Relaxed structures: Ni on AlP(001)

The contact is strained to fit the semiconductor's face, in one or more orientations, and the learned potential PET-MAD chose the terminations. DFT then relaxed each cell, with the semiconductor's middle held.

A periodic cell with two interfaces (Al36Ni78P40), relaxed in r2SCAN:
154
Lattice="7.7385 0 0 0 7.7385 0 -2.2672 1.1992 38.6369" pbc="T T T"
P 0 1.935 0.684
P 3.869 1.935 0.684
P 0 5.804 0.684
P 3.869 5.804 0.684
Al 1.935 1.935 2.052
Al 5.804 1.935 2.052
Al 1.935 5.804 2.052
Al 5.804 5.804 2.052
P 1.935 3.869 3.42
P 5.804 3.869 3.42
P 1.935 7.738 3.42
P 5.804 7.738 3.42
Al 0 3.869 4.788
Al 3.869 3.869 4.788
Al 0 7.738 4.788
Al 3.869 7.738 4.788
P 3.89 1.94 6.134
P -0.037 5.797 6.146
P -0.016 1.937 6.177
P 3.9 5.804 6.164
Al 1.916 5.77 7.448
Al 1.966 1.961 7.484
Al 5.772 1.929 7.571
Al 5.816 5.787 7.598
P 1.945 7.72 8.765
P 5.798 3.842 8.942
P 1.999 3.884 8.879
P 5.754 7.736 8.972
Al 0.11 0.471 10.108
Al 0.042 3.515 10.226
Al 3.662 7.406 10.344
Al 3.93 3.814 10.455
Ni 1.972 5.235 10.72
Ni 5.859 7.731 11.352
Ni 3.98 1.538 11.828
Ni 0.091 1.926 12.033
Ni 4.048 5.825 12.097
Ni 0.508 7.017 12.156
P 2.014 0.901 12.298
P 6.21 5.841 12.292
Ni 2.393 3.197 12.387
Ni 0.029 4.42 12.388
Ni 5.269 3.692 12.466
P 5.849 1.59 12.907
P 1.967 5.364 12.858
Ni 2.638 7.076 13.994
Ni 5.024 7.586 13.975
Ni -0.336 0.66 14.218
Ni 1.906 1.595 14.317
Ni 4.234 2.3 14.264
Ni 6.709 3.026 14.325
Ni 3.51 4.61 14.268
Ni 5.816 5.307 14.316
Ni 1.2 3.819 14.418
Ni 0.359 6.07 14.363
Ni 3.503 0.714 15.954
Ni 5.817 1.458 15.983
Ni 5.043 3.802 16.036
Ni 1.974 5.398 16.042
Ni 4.261 6.182 15.958
Ni 6.574 6.911 16.002
Ni 1.181 7.691 16.007
Ni 0.409 2.25 16.088
Ni 2.748 3.05 16.078
Ni -0.378 4.578 16.083
Ni 2.749 6.919 17.745
Ni 5.037 7.684 17.743
Ni -0.382 0.705 17.759
Ni 1.971 1.484 17.769
Ni 4.285 2.258 17.766
Ni 6.584 3.03 17.779
Ni 1.18 3.823 17.779
Ni 3.513 4.605 17.763
Ni 5.812 5.374 17.754
Ni 0.411 6.154 17.759
Ni 3.505 0.722 19.52
Ni 5.824 1.479 19.514
Ni 0.409 2.264 19.499
Ni 2.745 3.058 19.516
Ni 5.054 3.828 19.511
Ni -0.377 4.6 19.516
Ni 1.955 5.369 19.514
Ni 4.272 6.138 19.518
Ni -1.14 6.903 19.526
Ni 1.188 7.671 19.501
Ni 1.934 1.478 21.208
Ni 4.288 2.314 21.244
Ni -1.154 3.038 21.23
Ni 1.182 3.821 21.223
Ni 5.063 7.673 21.233
Ni -0.341 0.699 21.25
Ni 3.515 4.622 21.293
Ni 5.79 5.357 21.281
Ni 0.433 6.142 21.268
Ni 2.73 6.895 21.28
Ni 3.513 0.769 22.864
Ni 5.867 1.46 22.935
Ni 2.67 3.037 22.901
Ni -0.392 4.554 22.92
Ni 0.417 2.243 22.985
Ni -1.113 6.927 23.034
Ni 2.006 5.35 23.141
Ni 4.313 6.231 23.101
Ni 1.208 7.695 23.151
Ni 4.904 3.846 23.308
P -1.122 2.975 24.449
P 0.306 6.106 24.451
Ni 2.077 1.596 24.846
P 3.435 7.606 24.791
Ni 4.606 1.842 24.919
P 3.167 3.473 24.944
Ni 0.936 3.916 24.918
Ni -1.462 5.067 25.032
Ni -0.37 1.032 25.084
Ni 5.463 7.247 25.233
Ni 3.699 5.455 25.374
Ni 1.637 7.009 25.861
Al 5.768 1.277 26.947
Al 1.069 1.338 26.981
Al 2.023 4.908 26.982
Ni -0.54 6.988 26.994
Al 5.253 5.17 27.123
P 1.55 6.97 28.23
P 1.578 3.113 28.433
P 5.478 3.16 28.377
P 5.438 7.131 28.455
Al 3.55 3.065 29.749
Al -0.337 7.01 29.739
Al 3.442 6.996 29.705
Al -0.359 3.195 29.777
P -0.319 1.22 31.096
P 3.524 1.156 31.123
P -0.339 5.107 31.137
P 3.519 5.051 31.071
Al 1.593 1.201 32.487
Al 5.481 1.188 32.472
Al 1.607 5.068 32.481
Al 5.447 5.078 32.474
P 1.602 3.134 33.849
P 5.471 3.134 33.849
P 1.602 7.003 33.849
P 5.471 7.003 33.849
Al -0.333 3.134 35.217
Al 3.537 3.134 35.217
Al -0.333 7.003 35.217
Al 3.537 7.003 35.217
P -0.333 1.199 36.585
P 3.537 1.199 36.585
P -0.333 5.068 36.585
P 3.537 5.068 36.585
Al 1.602 1.199 37.953
Al 5.471 1.199 37.953
Al 1.602 5.068 37.953
Al 5.471 5.068 37.953

A periodic cell with two interfaces (Al49Ni117P54), relaxed in r2SCAN:
220
Lattice="3.8692 7.7385 0 -7.7385 7.7385 0 3.2561 -3.3259 35.7997" pbc="T T T"
P 0 1.935 0.684
P -3.869 5.804 0.684
P 0 5.804 0.684
P -3.869 9.673 0.684
P 0 9.673 0.684
P -3.869 13.542 0.684
Al -1.935 1.935 2.052
Al -5.804 5.804 2.052
Al -1.935 5.804 2.052
Al 1.935 5.804 2.052
Al -5.804 9.673 2.052
Al -1.935 9.673 2.052
P -1.935 3.869 3.42
P 1.935 3.869 3.42
P -5.804 7.738 3.42
P -1.935 7.738 3.42
P 1.935 7.738 3.42
P -1.935 11.608 3.42
Al 0 0 4.788
Al -3.869 3.869 4.788
Al 0 3.869 4.788
Al -3.869 7.738 4.788
Al 0 7.738 4.788
Al -3.869 11.608 4.788
P 0.04 1.924 6.135
P -3.868 9.676 6.128
P 0.01 9.676 6.105
P -3.837 5.794 6.191
P -0.003 5.791 6.195
P -3.878 13.535 6.18
Al 1.947 9.622 7.432
Al -1.915 9.716 7.449
Al 1.963 1.915 7.524
Al -5.795 5.788 7.532
Al 1.931 5.711 7.582
Al -1.914 5.788 7.62
P 1.94 7.733 8.846
P -1.937 3.727 8.886
P -5.73 7.714 8.888
P -1.912 7.856 8.872
P -1.972 11.574 8.91
P 1.952 3.773 8.985
Al 0.044 0.157 10.182
Al -0.018 3.421 10.322
Al 0.026 7.882 10.29
Al -0.042 11.518 10.301
Al -3.857 7.952 10.372
Al -3.839 11.149 10.381
Ni 1.902 9.588 10.486
Ni -1.827 9.528 10.632
P -2.647 5.808 11.124
Ni 0.081 1.517 12.082
Ni -0.645 6.377 12.188
Ni -3.887 9.535 12.194
Ni 3.476 6.904 12.269
Ni -0.003 10.319 12.283
Ni -4.352 5.172 12.419
Ni -5.611 7.61 12.351
Ni 1.144 8.057 12.399
Ni -2.24 11.205 12.412
Ni 0.511 4.036 12.492
Ni 3.127 4.312 12.469
Ni -1.976 4.381 12.579
P 1.553 5.908 12.614
Ni -3.023 7.308 12.584
P -1.23 8.56 12.649
P -2.671 13.291 12.642
P -1.766 2.256 12.743
P 1.9 2.323 12.743
Ni 2.617 8.585 14.428
Ni -2.411 9.524 14.367
Ni 1.199 0.451 14.513
Ni 0.308 2.681 14.525
Ni -5.555 5.931 14.54
Ni 0.074 9.075 14.499
Ni -0.802 11.386 14.496
Ni 2.879 2.295 14.61
Ni -2.22 3.177 14.639
Ni 1.86 4.548 14.579
Ni -0.621 4.992 14.553
Ni -3.085 5.479 14.558
Ni 3.532 6.294 14.583
Ni 0.977 6.791 14.55
Ni -1.51 7.254 14.55
Ni -4.081 7.759 14.601
Ni -3.24 11.804 14.576
Ni 1.017 -0.984 16.538
Ni 0.07 1.286 16.509
Ni 3.298 4.91 16.545
Ni 2.37 7.201 16.513
Ni -0.151 7.673 16.544
Ni -2.634 8.128 16.526
Ni 1.451 9.464 16.539
Ni -1.049 9.943 16.496
Ni 2.58 0.858 16.571
Ni 1.668 3.115 16.555
Ni -0.828 3.572 16.567
Ni -3.341 4.043 16.568
Ni 0.758 5.4 16.553
Ni -1.733 5.851 16.569
Ni -4.217 6.318 16.571
Ni -3.495 10.39 16.558
Ni -1.924 12.229 16.569
Ni 1.443 1.694 18.521
Ni -1.051 2.151 18.535
Ni 3.053 3.52 18.522
Ni 0.534 3.991 18.531
Ni 2.155 5.789 18.529
Ni -5.362 7.156 18.548
Ni 3.722 7.616 18.508
Ni 1.239 8.055 18.522
Ni -1.278 8.527 18.538
Ni -3.765 8.98 18.539
Ni 0.315 10.344 18.525
Ni -1.963 4.44 18.578
Ni -4.448 4.904 18.589
Ni 4.658 5.348 18.554
Ni -0.359 6.256 18.552
Ni -2.859 6.706 18.582
Ni -2.156 10.812 18.555
Ni 1.235 0.264 20.492
Ni 2.818 2.103 20.488
Ni 0.335 2.56 20.479
Ni -2.213 3.01 20.532
Ni 4.415 3.93 20.526
Ni 1.907 4.39 20.507
Ni 3.516 6.211 20.523
Ni 1.025 6.641 20.537
Ni 2.596 8.472 20.517
Ni 0.1 8.907 20.506
Ni -2.411 9.394 20.533
Ni -0.593 4.848 20.561
Ni -5.583 5.74 20.61
Ni -1.511 7.104 20.559
Ni -4.002 7.558 20.56
Ni -0.798 11.216 20.56
Ni -3.089 5.301 20.657
Ni -0.807 3.354 22.445
Ni 2.541 0.722 22.489
Ni 0.135 1.142 22.459
Ni 4.103 2.525 22.492
Ni 1.706 2.99 22.479
Ni 3.231 4.838 22.51
Ni -0.107 7.445 22.493
Ni 1.454 9.297 22.519
Ni -1.008 9.759 22.481
Ni -3.289 3.817 22.649
Ni 0.785 5.239 22.622
Ni 4.825 6.604 22.559
Ni 2.395 7.058 22.579
Ni -2.639 7.955 22.591
Ni -2.014 12.035 22.607
Ni -1.69 5.645 22.712
Ni -4.259 6.103 22.771
P -4.087 7.821 24.207
P -1.075 8.35 24.187
P -0.453 4.337 24.305
P 3.771 4.032 24.371
P 3.287 8.257 24.39
P -0.732 12.115 24.388
Ni 0.714 2.353 24.547
Ni -2.29 10.302 24.521
Ni 1.183 7.823 24.629
Ni 1.519 0.025 24.724
Ni -1.575 2.406 24.656
Ni 3.059 2.045 24.92
Ni 1.71 4.52 24.9
Ni 0.02 10.129 24.946
Ni 3.426 6.214 25.024
Ni -2.54 4.599 25.074
Ni -0.704 6.37 25.192
Ni -4.405 6.224 25.527
Ni 5.313 4.646 25.784
Ni -2.64 8.159 25.848
Ni -0.374 4.148 26.508
Al -0.341 8.389 26.532
Al 1.458 6.331 26.572
Al 1.155 -1.068 26.812
Al 1.528 2.487 26.756
Al 4.571 2.511 26.821
Al -2.321 2.571 26.856
Al -2.403 6.092 26.932
Ni -4.261 4.27 27.127
Ni 3.186 4.542 27.137
P 1.219 4.492 28.148
P 5.264 4.466 28.114
P -2.532 8.27 28.209
P 1.365 8.259 28.248
P 1.32 0.681 28.326
P -2.47 4.33 28.459
Al 3.265 0.534 29.637
Al 3.284 4.414 29.59
Al -0.598 8.294 29.642
Al -0.579 0.553 29.676
Al -0.519 4.41 29.714
Al -0.651 12.143 29.661
P 3.256 -1.391 31.012
P -0.613 2.478 31.012
P 3.256 2.478 31.012
P -0.613 6.347 31.012
P 3.256 6.347 31.012
P -0.613 10.216 31.012
Al 1.322 2.478 32.38
Al 5.191 2.478 32.38
Al -2.548 6.347 32.38
Al 1.322 6.347 32.38
Al 5.191 6.347 32.38
Al 1.322 10.216 32.38
P 1.322 0.543 33.748
P -2.548 4.413 33.748
P 1.322 4.413 33.748
P 5.191 4.413 33.748
P -2.548 8.282 33.748
P 1.322 8.282 33.748
Al 3.256 0.543 35.116
Al -0.613 4.413 35.116
Al 3.256 4.413 35.116
Al -0.613 8.282 35.116
Al 3.256 8.282 35.116
Al -0.613 12.151 35.116

A periodic cell with two interfaces (Al40Ni105P46), relaxed in r2SCAN:
191
Lattice="3.8692 7.7385 0 -7.7385 3.8692 0 0.8128 1.2822 36.048" pbc="T T T"
P 0 1.935 0.684
P -3.869 5.804 0.684
P 0 5.804 0.684
P -3.869 9.673 0.684
P 0 9.673 0.684
Al -1.935 1.935 2.052
Al -5.804 5.804 2.052
Al -1.935 5.804 2.052
Al 1.935 5.804 2.052
Al -1.935 9.673 2.052
P -5.804 3.869 3.42
P -1.935 3.869 3.42
P 1.935 3.869 3.42
P -1.935 7.738 3.42
P 1.935 7.738 3.42
Al -3.869 3.869 4.788
Al 0 3.869 4.788
Al -3.869 7.738 4.788
Al 0 7.738 4.788
Al 3.869 7.738 4.788
P 0.042 1.936 6.142
P -0.079 9.689 6.128
P -3.874 5.807 6.175
P 0.04 5.786 6.155
P -3.86 9.657 6.185
Al -1.97 1.946 7.355
Al -1.901 5.807 7.478
Al 1.958 5.705 7.567
Al -5.793 5.807 7.584
Al -1.949 9.705 7.592
P 1.83 7.778 8.679
P -1.913 3.812 8.796
P -1.821 7.709 8.919
P 1.94 3.816 9.021
P -5.892 3.89 8.988
Al -3.801 4.093 10.195
Al 3.518 8.165 10.202
Ni -1.84 5.717 10.268
Al -3.698 7.46 10.259
Al 0.138 7.481 10.311
Ni -1.449 9.602 10.284
Al -0.149 3.829 10.382
Ni -2.349 2.015 10.506
Ni -6.045 4.123 11.313
Ni -3.89 9.906 11.305
Ni -5.732 7.585 11.408
Ni -0.247 1.999 11.988
Ni -3.868 5.64 12.04
Ni 0.247 5.701 11.985
Ni 1.976 7.542 12.056
Ni -1.74 4.089 12.24
Ni -4.012 3.096 12.299
Ni -0.554 8.36 12.408
Ni -3.166 7.997 12.538
P -2.126 9.969 12.537
P -1.739 6.316 12.573
P -2.337 1.84 12.723
P 2.347 5.426 12.707
P -5.956 5.763 12.7
Ni 0.933 3.698 13.725
Ni -3.978 10.586 14.058
Ni -5.508 3.665 14.238
Ni 0.429 1.35 14.406
Ni -1.349 2.87 14.411
Ni -3.179 4.403 14.36
Ni -0.88 5.178 14.389
Ni -4.96 5.994 14.533
Ni 1.389 5.966 14.522
Ni -2.697 6.735 14.54
Ni -4.523 8.287 14.538
Ni 1.982 8.269 14.477
Ni -2.143 9.067 14.544
Ni 0.162 9.807 14.521
Ni -0.369 7.464 14.588
Ni -3.002 11.542 16.323
Ni -0.389 3.825 16.41
Ni -4.535 4.585 16.435
Ni -0.93 1.512 16.483
Ni -2.721 3.057 16.481
Ni 1.871 4.591 16.496
Ni -2.223 5.367 16.474
Ni 0.068 6.139 16.538
Ni -6.36 6.15 16.476
Ni 2.43 6.914 16.452
Ni 0.616 8.472 16.544
Ni -3.526 9.245 16.506
Ni -1.191 10.031 16.516
Ni -4.042 6.936 16.566
Ni -1.72 7.704 16.586
Ni -5.906 4.809 18.448
Ni 0.023 2.496 18.513
Ni -4.088 3.27 18.515
Ni -1.773 4.039 18.495
Ni 0.52 4.807 18.518
Ni -3.586 5.59 18.511
Ni 2.854 5.582 18.506
Ni 1.051 7.136 18.524
Ni 3.39 7.909 18.455
Ni -2.553 10.231 18.48
Ni -1.275 6.364 18.578
Ni -5.403 7.147 18.55
Ni -3.075 7.925 18.611
Ni -0.75 8.699 18.603
Ni 1.569 9.462 18.553
Ni 0.479 1.163 20.508
Ni -3.127 4.261 20.53
Ni -4.956 5.818 20.518
Ni 1.493 5.791 20.5
Ni 2.011 8.133 20.533
Ni -3.902 10.442 20.474
Ni -1.605 11.209 20.48
Ni -1.342 2.712 20.573
Ni 0.972 3.49 20.582
Ni -0.836 5.021 20.564
Ni -2.633 6.586 20.598
Ni -0.299 7.373 20.613
Ni -4.436 8.137 20.663
Ni -2.122 8.918 20.657
Ni 0.22 9.679 20.672
Ni -4.545 4.453 22.412
Ni 2.493 6.763 22.415
Ni 0.134 5.984 22.528
Ni 2.989 9.13 22.542
Ni -2.975 11.411 22.541
Ni -0.388 3.697 22.632
Ni -2.18 5.268 22.641
Ni -6.31 6.036 22.595
Ni -1.693 7.574 22.643
Ni -2.718 2.984 22.705
Ni 1.969 4.455 22.673
Ni -3.982 6.781 22.669
Ni -1.162 9.918 22.696
Ni -3.489 9.113 22.822
Ni 0.67 8.328 22.906
P 1.428 6.474 24.242
P -6.003 4.616 24.352
P 1.98 9.603 24.436
Ni -3.855 4.965 24.522
P -1.073 8.706 24.521
Ni 3.232 7.707 24.614
Ni 0.61 4.601 24.684
Ni -5.271 6.856 24.745
Ni -1.674 4.009 24.839
Ni -0.825 6.509 24.752
Ni 0.176 2.205 24.882
Ni -2.971 7.691 24.954
Ni -2.492 10.298 25.021
Ni -4.757 9.198 25.161
Ni 0.094 10.427 25.197
Ni 0.908 8.069 25.556
P -2.477 5.8 25.867
P 1.123 3.484 26.404
Al 2.955 7.115 26.933
Al -4.327 7.137 27.04
Al -1.363 10.936 27.048
Al -1.154 3.084 27.061
Al -0.571 7.065 27.162
Ni -3.132 9.193 27.224
Ni -3.093 4.374 27.336
Ni 0.771 1.474 27.452
Ni 0.722 9.446 27.61
P -4.93 5.24 28.422
P -1.077 5.128 28.519
P 2.734 5.204 28.479
P -1.26 8.942 28.48
P 2.696 8.878 28.505
Al -3.024 5.144 29.892
Al 0.838 5.122 29.893
Al -6.927 5.166 29.896
Al -3.136 9.031 29.916
Al 0.734 9.033 29.939
P -3.056 3.217 31.26
P 0.813 3.217 31.26
P -3.056 7.086 31.26
P 0.813 7.086 31.26
P -3.056 10.955 31.26
Al -1.122 3.217 32.628
Al -4.991 7.086 32.628
Al -1.122 7.086 32.628
Al 2.747 7.086 32.628
Al -1.122 10.955 32.628
P -4.991 5.151 33.996
P -1.122 5.151 33.996
P -4.991 9.021 33.996
P -1.122 9.021 33.996
P 2.747 9.021 33.996
Al -6.926 5.151 35.364
Al -3.056 5.151 35.364
Al 0.813 5.151 35.364
Al -3.056 9.021 35.364
Al 0.813 9.021 35.364

A periodic cell with two interfaces (Al37Ni72P40), relaxed in r2SCAN:
149
Lattice="7.7385 0 0 0 7.7385 0 0.9933 1.4931 38.0623" pbc="T T T"
P 3.869 1.935 0.684
P 7.738 1.935 0.684
P 3.869 5.804 0.684
P 7.738 5.804 0.684
Al 1.935 1.935 2.052
Al 5.804 1.935 2.052
Al 1.935 5.804 2.052
Al 5.804 5.804 2.052
P 1.935 3.869 3.42
P 5.804 3.869 3.42
P 1.935 7.738 3.42
P 5.804 7.738 3.42
Al 3.869 3.869 4.788
Al 7.738 3.869 4.788
Al 3.869 7.738 4.788
Al 7.738 7.738 4.788
P 3.837 5.804 6.131
P 7.768 5.804 6.139
P 3.858 1.935 6.157
P 7.76 1.935 6.181
Al 5.798 5.805 7.429
Al 5.795 1.936 7.513
Al 1.957 1.935 7.585
Al 1.937 5.804 7.559
P 5.791 3.911 8.819
P 5.791 7.7 8.819
P 1.978 3.879 8.956
P 1.976 7.729 8.954
Al 7.68 4.04 10.224
Al 7.68 7.578 10.225
Al 3.964 4.234 10.29
Al 3.961 7.38 10.288
Ni 0.368 1.94 11.519
Ni 1.9 3.987 11.738
Ni 1.899 7.632 11.74
Ni 7.911 5.809 11.821
P 5.908 1.939 11.869
Ni 3.835 5.808 12.039
Ni 4.224 0.668 12.436
P 2.356 1.94 12.412
Ni 4.226 3.212 12.44
Ni 6.838 3.743 12.491
P 5.899 5.812 12.49
Ni 6.841 7.877 12.497
P 1.91 5.809 13.068
Ni 0.616 1.936 14.062
Ni 5.743 1.936 14.136
Ni 0.534 4.524 14.22
Ni 0.538 7.092 14.218
Ni 3.126 4.474 14.279
Ni 5.588 4.564 14.293
Ni 3.127 7.143 14.28
Ni 5.586 7.057 14.295
Ni 3.128 1.935 14.387
Ni 6.999 0.68 15.821
Ni 6.996 3.197 15.821
Ni 1.765 0.659 15.897
Ni 4.45 0.677 15.909
Ni 1.763 3.211 15.885
Ni 4.452 3.201 15.901
Ni 1.796 5.811 15.904
Ni 4.37 5.805 15.932
Ni 6.988 5.809 15.869
Ni 0.503 1.94 17.549
Ni 3.1 1.946 17.512
Ni 5.725 1.938 17.533
Ni 0.512 4.506 17.519
Ni 3.087 4.493 17.493
Ni 5.711 4.519 17.493
Ni 0.506 7.103 17.53
Ni 3.095 7.115 17.498
Ni 5.712 7.096 17.492
Ni 4.4 3.241 19.149
Ni 4.397 5.801 19.137
Ni 4.4 8.378 19.147
Ni 1.832 3.244 19.173
Ni 6.935 3.263 19.179
Ni 1.839 5.804 19.157
Ni 6.954 5.803 19.18
Ni 1.85 8.372 19.165
Ni 6.944 8.361 19.182
Ni 8.254 1.923 20.69
Ni 3.152 1.957 20.799
Ni 5.623 1.963 20.802
Ni 3.144 4.515 20.826
Ni 8.245 4.545 20.78
Ni 3.169 7.083 20.818
Ni 5.648 7.079 20.825
Ni 8.279 7.075 20.775
Ni 5.626 4.529 20.852
Ni 1.724 3.173 22.312
Ni 6.99 8.404 22.333
Ni 6.999 3.156 22.362
Ni 1.843 5.771 22.408
Ni 1.781 8.449 22.372
Ni 7.019 5.877 22.49
Ni 4.448 8.439 22.512
Ni 4.46 5.786 22.649
Ni 4.105 3.202 22.792
P 3.049 7.188 23.599
P 5.755 4.301 23.655
Ni 8.345 4.429 24.038
Ni 8.211 1.878 24.244
Ni 5.706 1.987 24.256
P 2.447 3.372 24.357
Ni 0.996 7.063 24.404
P 6.753 7.829 24.376
Ni 3.014 1.382 24.676
Ni 2.957 5.389 24.813
Ni 6.621 5.721 25.015
Ni 4.719 7.329 25.022
Al 6.939 3.394 25.772
Al 1.082 5.441 26.307
Al 1.356 1.36 26.376
Al 4.623 1.575 26.392
Al 4.711 5.375 26.429
Ni 2.954 3.452 26.594
P 0.923 3.401 27.708
P 4.943 3.453 27.808
P 1.03 7.276 27.841
P 4.85 7.359 27.781
Al 6.796 7.319 29.12
Al 2.918 3.431 29.168
Al 2.949 7.307 29.178
Al 6.843 3.431 29.258
P 2.924 1.507 30.535
P 2.935 5.36 30.53
P 6.803 5.399 30.535
P 6.799 1.476 30.551
Al 0.997 1.494 31.914
Al 4.858 1.498 31.909
Al 1 5.365 31.907
Al 4.867 5.358 31.906
P 0.993 3.428 33.274
P 4.863 3.428 33.274
P 0.993 7.297 33.274
P 4.863 7.297 33.274
Al 2.928 3.428 34.642
Al 6.797 3.428 34.642
Al 2.928 7.297 34.642
Al 6.797 7.297 34.642
P 2.928 1.493 36.01
P 6.797 1.493 36.01
P 2.928 5.362 36.01
P 6.797 5.362 36.01
Al 0.993 1.493 37.378
Al 4.863 1.493 37.378
Al 0.993 5.362 37.378
Al 4.863 5.362 37.378
